Relaxed surfaces of Np4CN3 (Pm-3m)

Miller indices refer to the conventional cell with roughly a = 5.0 Å. A slab's termination, or an adsorbate's site, needn't be the most stable one. Unless it was free, the lattice is the bulk crystal's, which may come from another functional.

A (100) slab (2 C, 6 N and 8 Np atoms, net moment 27.6 μB), relaxed in RPBE with the first 8 atoms held:
16
Lattice="4.9582 0 0 0 4.9582 0 0 0 22.7373" pbc="T T F"
N 0 0 10.129
Np 2.479 0 10.129
Np 0 2.479 10.129
C 2.479 2.479 10.129
Np 0 0 12.608
N 2.479 0 12.608
N 0 2.479 12.608
Np 2.479 2.479 12.608
N 2.479 0 7.731
N 0 2.479 7.731
Np 2.479 2.479 7.691
Np 0 0 7.754
N 0 0 14.953
Np 2.479 0 15.028
Np 0 2.479 15.028
C 2.479 2.479 14.955

A (100) slab (2 C, 6 N and 8 Np atoms, net moment 28.1 μB), relaxed in RPBE with the first 8 atoms held:
16
Lattice="4.9582 0 0 0 4.9582 0 0 0 22.7373" pbc="T T F"
Np 2.479 2.479 6.441
Np 0 0 6.504
N 2.479 0 6.481
N 0 2.479 6.481
N 0 0 8.879
Np 2.479 0 8.879
Np 0 2.479 8.879
C 2.479 2.479 8.879
Np 2.479 2.479 11.343
Np 0 0 11.355
N 2.479 0 11.502
N 0 2.479 11.502
N 0 0 13.687
C 2.479 2.479 13.683
Np 2.479 0 13.826
Np 0 2.479 13.826

A (100) slab with H added as an adsorbate (4 C, 1 H, 12 N and 16 Np atoms, net moment 56.9 μB), relaxed in RPBE with the first 16 atoms held:
33
Lattice="4.9582 4.9582 0 -4.9582 4.9582 0 0 0 22.7373" pbc="T T F"
N 0 0 6.534
C -2.479 2.479 6.532
Np 0 2.479 6.459
C 2.479 2.479 6.532
Np -2.479 4.958 6.459
N 0 4.958 6.534
Np 2.479 4.958 6.459
Np 0 7.437 6.459
Np 0 0 8.879
Np -2.479 2.479 8.879
N 0 2.479 8.879
Np 2.479 2.479 8.879
N -2.479 4.958 8.879
Np 0 4.958 8.879
N 2.479 4.958 8.879
N 0 7.437 8.879
Np 0 2.467 11.366
Np -2.491 4.958 11.366
Np 2.491 4.958 11.366
Np 0 7.449 11.366
N 0 0 11.5
N 0 4.958 11.543
C -2.479 2.479 11.577
C 2.479 2.479 11.577
N 0 2.486 13.683
N -2.472 4.958 13.683
N 2.472 4.958 13.683
N 0 7.43 13.683
Np 0 4.958 13.809
Np 0 0 13.92
Np -2.479 2.479 13.905
Np 2.479 2.479 13.905
H 0 0 16.077

A (100) slab with N added as an adsorbate (4 C, 13 N and 16 Np atoms, net moment 55.8 μB), relaxed in RPBE with the first 16 atoms held:
33
Lattice="4.9582 4.9582 0 -4.9582 4.9582 0 0 0 22.7373" pbc="T T F"
Np -2.479 2.479 6.441
Np 2.479 2.479 6.441
Np 0 0 6.504
N 0 2.479 6.481
N -2.479 4.958 6.481
Np 0 4.958 6.504
N 2.479 4.958 6.481
N 0 7.437 6.481
N 0 0 8.879
C -2.479 2.479 8.879
Np 0 2.479 8.879
C 2.479 2.479 8.879
Np -2.479 4.958 8.879
N 0 4.958 8.879
Np 2.479 4.958 8.879
Np 0 7.437 8.879
Np 2.479 2.479 11.313
Np 0 0 11.38
Np -2.478 2.48 11.37
Np 0 4.959 11.38
N -0.006 2.48 11.482
N -2.479 4.953 11.482
N 2.479 4.965 11.484
N 0.006 7.438 11.484
C 2.479 2.479 13.512
N 0 4.958 13.703
N 4.957 4.957 13.702
C 2.477 7.435 13.709
Np 0.013 2.478 13.872
Np 2.478 4.945 13.873
Np -2.48 4.971 13.872
Np -0.013 7.436 13.873
N 2.475 2.475 14.863

A (100) slab (4 C, 12 N and 16 Np atoms, net moment 56.2 μB), relaxed in RPBE with the first 16 atoms held:
32
Lattice="4.9582 4.9582 0 -4.9582 4.9582 0 0 0 22.7373" pbc="T T F"
Np -2.479 2.479 6.441
Np 2.479 2.479 6.441
Np 0 0 6.504
N 0 2.479 6.481
N -2.479 4.958 6.481
Np 0 4.958 6.504
N 2.479 4.958 6.481
N 0 7.437 6.481
N 0 0 8.879
C -2.479 2.479 8.879
Np 0 2.479 8.879
C 2.479 2.479 8.879
Np -2.479 4.958 8.879
N 0 4.958 8.879
Np 2.479 4.958 8.879
Np 0 7.437 8.879
Np -2.479 2.479 11.344
Np 2.479 2.479 11.343
Np 0 0 11.359
Np 0 4.958 11.359
N -0.001 2.479 11.496
N -2.479 4.957 11.496
N 2.479 4.959 11.496
N 0.001 7.437 11.496
N 0.001 0.001 13.694
C -2.479 2.479 13.68
C 2.479 2.479 13.68
N 0.001 4.959 13.694
Np 0 2.479 13.824
Np -2.479 4.958 13.824
Np 2.479 4.959 13.824
Np 0.001 7.437 13.824
